Relaxed structures from a DFT study of a Ge dangling bond (backed by two Ge and one O) near the interface of HfO2 on Ge(001)

They can include metastable forms and reference structures, such as a clean host or a free molecule. Learned potentials proposed many of the starting structures, and made any amorphous part.

A periodic cell (Ge88H3Hf37O86, net moment 1 μB), relaxed in HSE06:
214
Lattice="11.3521 0 0 0 11.3521 0 -0.0988 -0.4446 27.7928" pbc="T T T"
Ge 11.098 8.724 0.269
Ge 0.417 2.463 0.501
Ge 8.178 5.524 0.531
Ge 5.886 7.961 0.496
Ge 2.711 0.051 0.605
Ge 8.775 11.331 0.634
Ge 5.119 3.242 0.664
Ge 3.319 5.028 0.681
Ge 9.842 7.012 1.671
Ge 7.104 9.801 1.706
Ge 1.324 9.858 1.891
Ge 4.229 1.379 1.953
Ge 10.113 1.392 2.039
Ge 1.499 4.089 1.981
Ge 6.955 4.092 2.035
Ge 4.25 6.896 1.965
Ge 11.304 5.601 3.161
Ge 2.792 8.408 3.246
Ge 8.505 8.419 3.232
Ge 5.693 11.222 3.203
Ge 8.521 2.738 3.342
Ge 2.813 2.672 3.471
Ge 5.674 5.588 3.472
Ge 0.029 11.23 3.459
Ge 7.104 1.254 4.694
Ge 9.93 4.216 4.711
Ge 1.378 6.97 4.657
Ge 4.25 9.834 4.672
Ge 9.894 9.793 4.747
Ge 4.242 4.132 4.816
Ge 7.113 7.048 4.772
Ge 1.426 1.29 4.888
Ge 5.7 2.69 6.142
Ge 2.792 5.581 6.131
Ge -0.013 8.372 6.122
Ge 11.322 2.771 6.179
Ge 8.525 5.618 6.168
Ge 5.656 8.445 6.152
Ge 2.879 11.213 6.205
Ge 8.494 11.231 6.152
Ge 7.097 4.149 7.546
Ge 4.209 7.003 7.546
Ge 4.298 1.307 7.606
Ge 9.895 1.323 7.572
Ge 1.415 4.183 7.59
Ge 9.945 7.004 7.611
Ge 1.404 9.782 7.556
Ge 7.086 9.844 7.589
Ge -0.017 -0.127 8.948
Ge 5.637 5.566 8.936
Ge 5.697 -0.108 9.03
Ge 2.854 2.752 8.981
Ge 8.511 2.769 8.997
Ge 0.006 5.583 9.02
Ge 2.795 8.384 9.003
Ge 8.53 8.456 9.007
Ge 1.406 1.301 10.328
Ge 7.066 6.999 10.318
Ge 7.115 1.341 10.418
Ge 4.236 4.194 10.436
Ge 9.97 4.151 10.428
Ge 4.227 9.812 10.379
Ge 1.369 7.012 10.48
Ge 9.954 9.864 10.48
Ge 2.802 -0.098 11.749
Ge 8.537 5.663 11.727
Ge 0.034 2.661 11.813
Ge 5.677 2.745 11.81
Ge 5.63 8.362 11.754
Ge 8.584 0.012 11.876
Ge 2.747 5.556 11.881
Ge 0.002 8.449 11.967
Ge 7.281 4.088 13.096
Ge 7.053 9.894 13.057
Ge 4.158 1.358 13.163
Ge 4.199 6.964 13.241
Ge 1.323 4.122 13.302
Ge 9.892 6.991 13.342
Ge 1.478 9.914 13.336
Ge 10.044 1.332 13.418
Ge 5.917 5.633 14.293
Ge 5.505 -0.191 14.42
Ge 10.802 5.077 14.526
Ge 8.192 8.357 14.539
Ge 9.093 3.285 14.575
Ge 3.182 8.724 14.63
Ge 2.614 2.529 14.684
O 6.778 7.212 14.686
Ge 0.265 0.069 14.907
O 4.366 10.005 15.208
H 6.322 0.463 15.55
O 1.473 1.329 15.511
O 5.875 5.188 15.999
H 11.249 5.328 15.955
O 3.503 2.842 16.131
O 2.586 8.449 16.228
O 7.99 8.811 16.24
O 8.635 3.025 16.26
O 10.89 10.768 16.331
O 3.001 5.629 16.374
O 8.462 5.941 16.671
Hf 6.572 7.113 16.843
O 0.014 7.893 17.008
O 4.966 8.09 17.151
O 4.311 0.543 17.334
Hf 1.814 6.896 17.43
O 8.074 0.497 17.508
O 5.751 3.028 17.512
Hf 7.461 4.181 17.459
Hf 4.012 9.816 17.545
O 2.07 10.648 17.529
Hf 3.952 4.388 17.565
Hf 2.404 1.306 17.723
O 0.241 5.63 17.916
Hf 6.193 1.104 17.967
Hf 0.238 9.696 18.042
O 2.181 3.326 18.123
Hf 9.816 6.702 18.172
Hf 8.158 9.816 18.16
O 6.089 10.291 18.199
O 5.812 5.63 18.346
Hf 9.713 1.544 18.543
O 7.567 7.717 18.519
O 0.475 1.213 18.579
O 9.835 8.611 18.776
O 2.772 5.668 18.906
O 1.84 8.319 18.895
O 9.841 10.888 18.882
O 8.014 2.72 18.964
O 10.433 3.476 18.974
O 8.292 5.261 18.959
Hf 0.88 4.269 19.301
O 3.935 9.874 19.559
O 2.866 1.13 19.757
O 5.726 0.979 19.86
O 4.228 3.771 19.88
Hf 6.75 6.448 19.921
O 0.612 10.228 20.046
O 7.724 10.189 20.133
O 10.214 6.138 20.175
Hf 9.042 4.046 20.461
O 5.946 8.171 20.52
O 10.047 1.384 20.617
Hf 5.717 10.249 20.562
Hf 0.983 0.862 20.662
Hf 2.404 9.112 20.742
O 1.232 2.885 20.838
Hf 4.415 2.098 20.907
Hf 3.381 5.445 20.859
O 1.223 5.453 21.023
Hf 9.533 10.44 20.993
O 7.82 5.453 21.323
O 3.331 7.369 21.34
O 5.346 5.796 21.47
O 10.434 3.933 21.917
Hf 10.962 6.766 21.933
O 9.53 8.606 21.906
O 8.048 3.043 22.048
O 4.17 9.57 22.024
O 2.012 10.851 21.992
O 0.886 8.336 22.123
O 5.421 0.338 22.22
O 10.912 -0.11 22.357
O 8.362 0.176 22.374
Hf 5.148 7.778 22.401
O 3.209 1.762 22.483
O 5.327 3.164 22.512
O 3.022 4.409 22.543
Hf 0.996 3.922 22.634
Hf 9.662 1.88 22.746
O 6.742 9.236 22.731
Hf 6.76 4.519 22.761
Hf 3.643 -0.11 23.294
O 0.343 2.085 23.398
O 9.52 6.461 23.353
O 6.749 6.719 23.369
Hf 0.607 9.893 23.441
O 0.622 5.752 23.538
Hf 8.372 8.223 23.642
Hf 6.789 -0.179 23.74
Hf 3.838 3.232 23.982
O 4.59 7.511 24.334
O 2.444 9.872 24.295
O 9.536 3.433 24.435
O 10.341 9.075 24.43
O 9.336 1.006 24.624
O 4.999 10.454 24.619
O 1.852 3.725 24.679
O 7.371 4.589 24.717
O 6.758 1.624 24.765
O 4.866 4.743 24.802
O 3.094 1.427 24.919
O 7.986 9.914 24.877
O 0.311 -0.132 25.126
Hf 9.348 5.413 25.065
Hf 1.123 1.745 25.233
Hf 6.071 6.32 25.285
Hf 1.422 5.778 25.468
O 8.109 7.033 25.456
Hf 3.674 8.887 25.569
Hf 9.734 10.64 25.576
Hf 8.29 2.431 25.653
O 2.168 7.562 25.732
O 10.965 5.828 26.177
O 11.191 2.463 26.677
O 5.229 7.811 26.662
O 8.624 4.13 26.949
O 8.527 0.573 26.989
H 5.489 2.394 27.046
O 2.537 4.983 26.952
O 3.423 9.981 27.239
O 1.57 0.871 27.613
O 6.715 6.071 27.622
O 9.878 9.73 27.55

A periodic cell (Ge88H3Hf37O86, charge -1), relaxed in HSE06:
214
Lattice="11.3521 0 0 0 11.3521 0 -0.0988 -0.4446 27.7928" pbc="T T T"
Ge 0.43 2.459 0.513
Ge 5.895 7.968 0.51
Ge 8.75 0.032 0.615
Ge 8.227 5.569 0.55
Ge 2.652 11.34 0.649
Ge 5.123 3.233 0.693
Ge 3.328 5.024 0.702
Ge 9.942 7.113 1.61
Ge 7.112 9.82 1.712
Ge 1.204 9.753 1.847
Ge 4.204 1.354 1.942
Ge 10.109 1.4 2.044
Ge 1.497 4.095 1.997
Ge 6.974 4.113 2.022
Ge 4.247 6.909 1.976
Ge 11.283 5.621 3.144
Ge 2.773 8.437 3.232
Ge 8.531 8.406 3.205
Ge 5.684 11.222 3.206
Ge 8.525 2.755 3.345
Ge 0.047 11.216 3.435
Ge 2.814 2.666 3.474
Ge 5.683 5.595 3.47
Ge 1.382 6.969 4.642
Ge 7.105 1.259 4.685
Ge 9.941 4.229 4.711
Ge 4.244 9.828 4.672
Ge 9.891 9.803 4.732
Ge 4.246 4.135 4.809
Ge 7.125 7.068 4.758
Ge 1.41 1.285 4.88
Ge 5.703 2.692 6.137
Ge 2.791 5.582 6.124
Ge -0.014 8.375 6.105
Ge 5.658 8.445 6.148
Ge 8.494 11.231 6.145
Ge 11.322 2.773 6.176
Ge 8.525 5.626 6.16
Ge 2.874 11.215 6.198
Ge 7.099 4.154 7.54
Ge 4.21 7.004 7.539
Ge 1.401 9.781 7.548
Ge 4.296 1.308 7.599
Ge 9.895 1.324 7.566
Ge 1.415 4.184 7.586
Ge 9.948 7.01 7.602
Ge 7.086 9.846 7.584
Ge -0.018 -0.128 8.943
Ge 5.636 5.565 8.932
Ge 5.696 -0.107 9.025
Ge 2.854 2.753 8.977
Ge 8.511 2.77 8.992
Ge 0.005 5.586 9.014
Ge 2.793 8.383 8.997
Ge 8.533 8.459 9.002
Ge 1.405 1.3 10.323
Ge 7.068 7 10.311
Ge 7.114 1.341 10.414
Ge 4.237 4.192 10.433
Ge 9.97 4.151 10.424
Ge 4.225 9.811 10.374
Ge 1.369 7.012 10.477
Ge 9.955 9.864 10.478
Ge 2.799 -0.1 11.746
Ge 8.536 5.663 11.723
Ge 5.631 8.361 11.748
Ge 0.034 2.659 11.81
Ge 5.675 2.743 11.809
Ge 8.584 0.011 11.873
Ge 2.747 5.554 11.878
Ge 0.003 8.448 11.967
Ge 7.278 4.088 13.092
Ge 7.053 9.893 13.054
Ge 4.156 1.353 13.162
Ge 4.201 6.962 13.235
Ge 1.324 4.119 13.3
Ge 9.891 6.989 13.339
Ge 1.477 9.915 13.338
Ge 10.043 1.33 13.419
Ge 5.914 5.63 14.295
Ge 5.507 -0.194 14.421
Ge 10.801 5.072 14.521
Ge 8.19 8.353 14.537
Ge 9.089 3.284 14.57
Ge 3.186 8.723 14.624
Ge 2.613 2.523 14.684
O 6.776 7.207 14.691
Ge 0.262 0.066 14.913
O 4.378 9.994 15.215
O 1.47 1.326 15.518
H 6.322 0.463 15.55
H 11.248 5.322 15.95
O 5.876 5.184 16.003
O 3.511 2.832 16.127
O 2.599 8.437 16.223
O 7.985 8.807 16.239
O 8.628 3.027 16.255
O 10.891 10.76 16.34
O 3.009 5.613 16.368
O 8.467 5.936 16.677
Hf 6.577 7.108 16.847
O 0.037 7.88 17.001
O 4.96 8.065 17.173
O 4.312 0.537 17.339
Hf 1.831 6.886 17.426
O 8.088 0.492 17.52
O 5.758 3.014 17.511
Hf 7.465 4.173 17.468
Hf 4.019 9.802 17.549
O 2.076 10.638 17.517
Hf 3.962 4.374 17.561
Hf 2.407 1.292 17.725
O 0.255 5.62 17.917
Hf 6.197 1.088 17.967
Hf 0.251 9.682 18.041
O 2.188 3.313 18.118
Hf 9.829 6.686 18.169
Hf 8.166 9.809 18.16
O 6.093 10.283 18.167
O 5.826 5.614 18.352
O 7.566 7.715 18.523
O 0.473 1.204 18.58
Hf 9.717 1.535 18.562
O 9.84 8.601 18.738
O 2.787 5.655 18.9
O 1.863 8.306 18.89
O 9.842 10.878 18.92
O 8.018 2.72 18.969
O 10.437 3.474 18.975
O 8.302 5.258 18.964
Hf 0.89 4.255 19.298
O 3.943 9.871 19.565
O 2.865 1.119 19.759
O 5.728 0.962 19.86
O 4.233 3.756 19.873
Hf 6.758 6.446 19.925
O 0.658 10.22 20.027
O 7.707 10.176 20.127
O 10.225 6.14 20.177
Hf 9.051 4.048 20.469
O 5.939 8.161 20.522
O 10.038 1.4 20.628
Hf 5.713 10.238 20.587
Hf 0.979 0.845 20.666
Hf 2.41 9.104 20.748
O 1.229 2.868 20.836
Hf 4.415 2.085 20.907
Hf 3.391 5.434 20.855
O 1.236 5.438 21.012
Hf 9.492 10.453 21.026
O 7.829 5.457 21.33
O 3.331 7.355 21.348
O 5.353 5.788 21.472
O 10.444 3.945 21.926
Hf 10.977 6.747 21.944
O 9.514 8.612 21.906
O 4.162 9.557 22.035
O 2.01 10.845 22.002
O 8.052 3.052 22.052
O 0.877 8.336 22.126
O 5.411 0.329 22.224
O 10.915 -0.107 22.346
O 8.343 0.186 22.37
Hf 5.149 7.77 22.412
O 3.208 1.755 22.483
O 5.337 3.154 22.495
O 3.04 4.389 22.531
Hf 1.016 3.906 22.633
O 6.735 9.24 22.721
Hf 9.659 1.903 22.767
Hf 6.754 4.525 22.765
Hf 3.634 -0.116 23.309
O 0.335 2.092 23.42
O 9.542 6.465 23.37
O 6.757 6.716 23.373
Hf 0.598 9.895 23.45
O 0.658 5.739 23.522
Hf 8.372 8.22 23.647
Hf 6.777 -0.171 23.757
Hf 3.862 3.213 23.98
O 4.608 7.513 24.343
O 2.431 9.871 24.312
O 9.521 3.427 24.437
O 10.316 9.098 24.422
O 9.26 1.018 24.613
O 4.996 10.448 24.624
O 1.884 3.707 24.668
O 7.364 4.575 24.721
O 6.687 1.646 24.75
O 4.875 4.748 24.772
O 3.111 1.41 24.918
O 7.96 9.909 24.88
O 0.282 -0.112 25.113
Hf 9.351 5.396 25.083
Hf 1.137 1.737 25.256
Hf 6.077 6.323 25.302
Hf 1.458 5.738 25.462
O 8.114 7.027 25.457
Hf 3.671 8.881 25.589
Hf 9.701 10.665 25.576
Hf 8.221 2.455 25.652
O 2.196 7.526 25.713
O 10.996 5.758 26.15
O 11.233 2.483 26.681
O 5.229 7.811 26.669
O 8.615 4.153 26.94
O 8.462 0.657 26.982
O 2.567 4.957 26.951
H 5.477 2.411 27.061
O 3.389 9.96 27.249
O 9.817 9.829 27.511
O 1.561 0.846 27.622
O 6.727 6.084 27.629
Ge 11.064 8.258 27.71

A periodic cell (Ge176H8Hf74O172), relaxed in HSE06:
430
Lattice="11.3521 11.3521 0 -11.3521 11.3521 0 -0.0988 -0.4446 27.7928" pbc="T T T"
Ge -0.282 8.833 0.413
Ge -0.282 20.185 0.413
Ge 0.415 2.473 0.494
Ge -3.159 5.548 0.517
Ge -5.459 7.98 0.489
Ge 5.893 7.98 0.489
Ge 0.415 13.825 0.494
Ge -3.159 16.9 0.517
Ge -8.645 11.411 0.599
Ge 2.707 11.411 0.599
Ge 3.336 5.037 0.676
Ge -2.598 11.36 0.651
Ge 8.754 11.36 0.651
Ge -6.217 14.618 0.667
Ge 5.135 14.618 0.667
Ge 3.336 16.389 0.676
Ge -1.507 7.056 1.663
Ge -4.251 9.816 1.716
Ge 7.101 9.816 1.716
Ge -1.507 18.408 1.663
Ge 1.312 9.921 1.942
Ge -7.123 12.746 1.936
Ge 4.229 12.746 1.936
Ge 1.312 21.273 1.942
Ge -1.243 1.412 2.044
Ge 1.505 4.103 1.964
Ge 4.252 6.922 1.954
Ge -1.243 12.764 2.044
Ge -4.382 15.483 2.037
Ge 1.505 15.455 1.964
Ge 6.97 15.483 2.037
Ge 4.252 18.274 1.954
Ge -0.041 5.625 3.148
Ge -0.041 16.977 3.148
Ge -2.848 8.432 3.244
Ge 2.79 8.43 3.248
Ge -5.665 11.241 3.206
Ge 5.687 11.241 3.206
Ge -2.848 19.784 3.244
Ge 2.79 19.782 3.248
Ge -2.83 2.766 3.344
Ge -2.83 14.118 3.344
Ge -5.683 5.616 3.469
Ge -11.329 11.274 3.496
Ge 0.024 11.274 3.496
Ge -8.538 14.039 3.463
Ge 2.814 14.039 3.463
Ge -5.683 16.968 3.469
Ge -1.421 4.245 4.702
Ge 1.378 6.99 4.654
Ge -7.106 9.852 4.669
Ge 4.246 9.852 4.669
Ge -4.246 12.627 4.689
Ge 7.106 12.627 4.689
Ge -1.421 15.597 4.702
Ge 1.378 18.342 4.654
Ge -4.242 7.068 4.771
Ge 7.11 7.068 4.771
Ge -1.463 9.815 4.755
Ge -7.111 15.503 4.808
Ge 4.241 15.503 4.808
Ge -1.463 21.167 4.755
Ge -9.925 12.675 4.901
Ge 1.427 12.675 4.901
Ge 2.79 5.598 6.13
Ge -0.013 8.389 6.126
Ge -5.652 14.061 6.14
Ge 5.7 14.061 6.14
Ge 2.79 16.95 6.13
Ge -0.013 19.741 6.126
Ge -0.032 2.805 6.182
Ge -2.828 5.634 6.169
Ge -5.701 8.465 6.153
Ge 5.651 8.465 6.153
Ge -8.473 11.23 6.209
Ge 2.879 11.23 6.209
Ge -2.864 11.253 6.16
Ge 8.488 11.253 6.16
Ge -0.032 14.157 6.182
Ge -2.828 16.986 6.169
Ge -4.255 4.164 7.545
Ge -7.144 7.02 7.542
Ge 4.208 7.02 7.542
Ge -4.255 15.516 7.545
Ge -1.456 1.345 7.568
Ge 1.411 4.207 7.592
Ge -1.409 7.02 7.609
Ge -9.946 9.799 7.557
Ge 1.406 9.799 7.557
Ge -4.273 9.863 7.588
Ge 7.079 9.863 7.588
Ge -7.054 12.676 7.603
Ge -1.456 12.697 7.568
Ge 4.298 12.676 7.603
Ge 1.411 15.559 7.592
Ge -1.409 18.372 7.609
Ge -0.018 -0.109 8.949
Ge -5.716 5.581 8.936
Ge 5.636 5.581 8.936
Ge -0.018 11.243 8.949
Ge -2.842 2.783 9.001
Ge 2.85 2.767 8.979
Ge 0.002 5.601 9.026
Ge -8.555 8.399 9.008
Ge 2.797 8.399 9.008
Ge -2.828 8.469 9.007
Ge 8.524 8.469 9.007
Ge -5.66 11.258 9.034
Ge 5.692 11.258 9.034
Ge -2.842 14.135 9.001
Ge 2.85 14.119 8.979
Ge 0.002 16.953 9.026
Ge 1.406 1.315 10.326
Ge -4.287 7.01 10.318
Ge 7.065 7.01 10.318
Ge 1.406 12.667 10.326
Ge -1.382 4.161 10.429
Ge 4.236 4.205 10.433
Ge -7.126 9.826 10.383
Ge 4.226 9.826 10.383
Ge -4.237 12.702 10.417
Ge 7.115 12.702 10.417
Ge -1.382 15.513 10.429
Ge 4.236 15.557 10.433
Ge 1.37 7.024 10.479
Ge -1.4 9.874 10.474
Ge 9.952 9.874 10.474
Ge 1.37 18.377 10.479
Ge -2.821 5.669 11.73
Ge -2.821 17.021 11.73
Ge 0.036 2.67 11.817
Ge -5.721 8.373 11.757
Ge 5.631 8.373 11.757
Ge -8.557 11.264 11.755
Ge 2.795 11.264 11.755
Ge 0.036 14.022 11.817
Ge -5.679 14.102 11.809
Ge 5.674 14.102 11.809
Ge 2.749 5.569 11.883
Ge -2.776 11.366 11.878
Ge 8.576 11.366 11.878
Ge 2.749 16.921 11.883
Ge 0.001 8.459 11.967
Ge 0.002 19.811 11.967
Ge -4.078 4.088 13.097
Ge -4.304 9.902 13.064
Ge 7.048 9.902 13.064
Ge -4.078 15.44 13.097
Ge -7.154 6.977 13.241
Ge 4.198 6.977 13.241
Ge -7.194 12.717 13.162
Ge 4.158 12.717 13.162
Ge 1.327 4.133 13.301
Ge -1.459 6.999 13.338
Ge -9.886 9.924 13.336
Ge 1.466 9.924 13.336
Ge 1.327 15.485 13.301
Ge -1.459 18.351 13.338
Ge -1.318 1.34 13.411
Ge -1.318 12.692 13.411
Ge -5.44 5.637 14.294
Ge -5.44 16.989 14.294
Ge -5.852 11.166 14.425
Ge 5.5 11.166 14.425
Ge -0.547 5.085 14.524
Ge -3.162 8.359 14.543
Ge 8.19 8.359 14.543
Ge -0.547 16.437 14.524
Ge -2.263 3.292 14.573
Ge -8.177 8.733 14.631
Ge 3.175 8.733 14.631
Ge -2.263 14.644 14.573
Ge 2.611 2.53 14.688
O -4.57 7.209 14.691
O 6.782 7.209 14.691
Ge 2.612 13.883 14.688
Ge 0.257 0.078 14.911
Ge 0.257 11.43 14.911
O -6.989 10.008 15.212
O 4.363 10.008 15.212
O 1.471 1.33 15.515
O 1.471 12.682 15.515
H -5.034 11.821 15.554
H 6.318 11.821 15.554
O -5.482 5.186 15.999
H -0.102 5.336 15.953
O -5.482 16.538 15.999
H -0.102 16.688 15.953
O -7.844 14.187 16.13
O 3.508 14.187 16.13
O 2.591 8.441 16.228
O -3.359 8.803 16.245
O 7.993 8.803 16.245
O 2.591 19.794 16.228
O -2.715 3.019 16.257
O -0.463 10.768 16.334
O 10.889 10.768 16.334
O -2.715 14.371 16.257
O 3 5.619 16.369
O 3 16.971 16.369
O -2.89 5.93 16.673
O -2.89 17.283 16.673
Hf -4.778 7.104 16.847
Hf 6.574 7.104 16.847
O 0.018 7.886 17.006
O 0.018 19.238 17.006
O -6.384 8.083 17.154
O 4.968 8.083 17.154
O -7.038 11.89 17.34
O 4.314 11.89 17.34
Hf 1.817 6.887 17.427
Hf 1.817 18.239 17.427
Hf -3.889 4.171 17.46
O -9.28 10.639 17.526
O 2.072 10.639 17.526
O -3.274 11.837 17.508
O 8.078 11.837 17.508
O -5.598 14.37 17.508
O 5.754 14.37 17.508
Hf -3.889 15.523 17.46
Hf 3.955 4.38 17.562
Hf -7.336 9.809 17.55
Hf 4.016 9.809 17.55
Hf 3.955 15.732 17.562
Hf -8.945 12.647 17.726
Hf 2.407 12.647 17.726
O 0.243 5.621 17.914
O 0.243 16.973 17.914
Hf 0.241 9.686 18.042
Hf -5.153 12.449 17.971
Hf 6.199 12.449 17.971
Hf 0.241 21.038 18.042
O 2.182 3.316 18.118
O 2.182 14.668 18.118
Hf -1.535 6.69 18.174
Hf -3.192 9.805 18.162
Hf 8.16 9.805 18.162
O -5.261 10.283 18.198
O 6.091 10.283 18.198
Hf -1.535 18.042 18.174
O -5.536 5.62 18.347
O 5.816 5.62 18.347
Hf -1.637 1.53 18.544
O -3.782 7.705 18.522
O 7.57 7.705 18.522
Hf -1.637 12.882 18.544
O 0.475 1.2 18.579
O 0.475 12.552 18.579
O -1.514 8.599 18.774
O -1.515 19.951 18.774
O 2.777 5.658 18.9
O 1.845 8.309 18.894
O -1.51 10.875 18.886
O 9.842 10.875 18.886
O 2.777 17.01 18.9
O 1.845 19.661 18.894
O -0.921 3.463 18.971
O -3.059 5.247 18.962
O -3.34 14.057 18.961
O 8.012 14.057 18.961
O -0.921 14.815 18.971
O -3.059 16.599 18.962
Hf 0.88 4.256 19.294
Hf 0.88 15.608 19.294
O -7.415 9.865 19.563
O 3.937 9.865 19.563
O -8.487 12.468 19.757
O 2.865 12.468 19.757
Hf -4.597 6.435 19.924
O -5.623 12.319 19.864
O 5.729 12.319 19.864
O -7.122 15.109 19.872
O 4.23 15.109 19.872
Hf -4.597 17.787 19.924
O 0.617 10.214 20.044
O 0.617 21.566 20.044
O -3.63 10.177 20.134
O 7.722 10.177 20.134
O -1.135 6.126 20.174
O -1.135 17.478 20.174
Hf -2.31 4.03 20.464
O -5.403 8.159 20.521
O 5.949 8.159 20.521
Hf -2.31 15.382 20.464
O -1.308 1.373 20.618
Hf -5.634 10.236 20.568
Hf 5.718 10.236 20.568
O -1.308 12.725 20.618
Hf 0.981 0.845 20.662
Hf -8.946 9.098 20.745
Hf 2.406 9.097 20.745
Hf 0.981 12.197 20.662
O 1.232 2.867 20.829
O 1.232 14.219 20.829
Hf 3.384 5.431 20.853
Hf -6.94 13.438 20.902
Hf 4.412 13.438 20.902
Hf 3.384 16.784 20.853
O 1.228 5.435 21.012
Hf -1.823 10.427 20.998
Hf 9.529 10.427 20.998
O 1.228 16.787 21.012
O -3.53 5.437 21.326
O 3.333 7.354 21.34
O -3.53 16.789 21.326
O 3.333 18.706 21.34
O -6.003 5.782 21.469
O 5.349 5.782 21.469
O -0.915 3.917 21.915
Hf -0.382 6.748 21.931
O -1.821 8.595 21.907
O -0.915 15.269 21.915
Hf -0.382 18.1 21.931
O -1.821 19.947 21.907
O -3.304 3.028 22.049
O -7.182 9.553 22.028
O 4.17 9.553 22.028
O -9.34 10.837 21.992
O 2.012 10.837 21.992
O -3.304 14.381 22.049
O 0.886 8.324 22.125
O 0.887 19.676 22.125
O -5.931 11.672 22.223
O 5.421 11.672 22.223
Hf -6.2 7.763 22.402
Hf 5.152 7.763 22.402
O -0.44 11.23 22.355
O 10.912 11.23 22.355
O -2.992 11.513 22.376
O 8.36 11.513 22.376
O 3.029 4.389 22.533
O -8.144 13.1 22.48
O 3.209 13.1 22.48
O -6.021 14.496 22.501
O 5.331 14.496 22.501
O 3.028 15.741 22.533
Hf 1.003 3.897 22.623
Hf 1.003 15.249 22.623
O -4.607 9.222 22.734
O 6.745 9.222 22.734
Hf -1.693 1.867 22.751
Hf -4.595 4.505 22.764
Hf -1.693 13.219 22.751
Hf -4.595 15.857 22.764
Hf -7.71 11.228 23.295
Hf 3.642 11.228 23.295
O 0.342 2.068 23.4
O -1.821 6.451 23.352
O -4.595 6.704 23.369
O 6.757 6.704 23.369
Hf 0.602 9.88 23.443
O 0.342 13.42 23.4
O -1.821 17.803 23.352
Hf 0.602 21.232 23.443
O 0.634 5.728 23.519
O 0.634 17.08 23.519
Hf -2.973 8.211 23.645
Hf 8.379 8.211 23.645
Hf -4.563 11.157 23.745
Hf 6.789 11.157 23.745
Hf -7.504 14.563 23.974
Hf 3.848 14.563 23.974
O -6.751 7.498 24.334
O 4.601 7.498 24.334
O -8.914 9.865 24.299
O 2.438 9.865 24.299
O -1.821 3.409 24.426
O -1.019 9.07 24.431
O -1.821 14.761 24.426
O -1.019 20.422 24.431
O -6.357 10.437 24.622
O 4.995 10.437 24.622
O -2.038 12.341 24.627
O 9.314 12.341 24.627
O 1.864 3.7 24.666
O -3.977 4.565 24.72
O 1.864 15.052 24.666
O -3.977 15.917 24.72
O 4.881 4.732 24.772
O -4.612 12.967 24.762
O 6.74 12.967 24.762
O 4.881 16.084 24.772
O -3.372 9.897 24.888
O 7.98 9.897 24.888
O -8.251 12.759 24.916
O 3.101 12.759 24.916
Hf -1.994 5.389 25.058
O -11.051 11.209 25.129
O 0.301 11.209 25.129
Hf -1.994 16.741 25.058
Hf 1.127 1.727 25.236
Hf 1.127 13.079 25.236
Hf -5.273 6.31 25.284
Hf 6.079 6.31 25.284
Hf 1.442 5.732 25.445
Hf 1.442 17.084 25.445
O -3.233 7.012 25.456
O -3.233 18.364 25.456
Hf -7.681 8.871 25.563
Hf 3.671 8.871 25.563
Hf -1.627 10.633 25.585
Hf 9.725 10.633 25.585
Hf -3.082 13.78 25.647
Hf 8.27 13.78 25.647
O 2.182 7.524 25.69
O 2.182 18.876 25.69
O -0.363 5.744 26.15
O -0.363 17.096 26.15
O -0.162 2.458 26.665
O -6.114 7.818 26.653
O 5.238 7.817 26.653
O -0.162 13.81 26.665
O -2.729 4.128 26.947
O 2.574 4.961 26.93
H 0.302 8.025 26.898
O -2.729 15.48 26.947
O 2.574 16.313 26.93
H 0.302 19.378 26.898
O -2.84 11.933 26.993
O 8.512 11.933 26.993
H -5.85 13.778 27.046
H 5.502 13.778 27.046
O -7.969 9.944 27.245
O 3.383 9.944 27.245
O -4.641 6.076 27.621
O -1.494 9.766 27.581
O 9.858 9.766 27.581
O -9.781 12.231 27.602
O 1.571 12.231 27.602
O -4.641 17.428 27.621
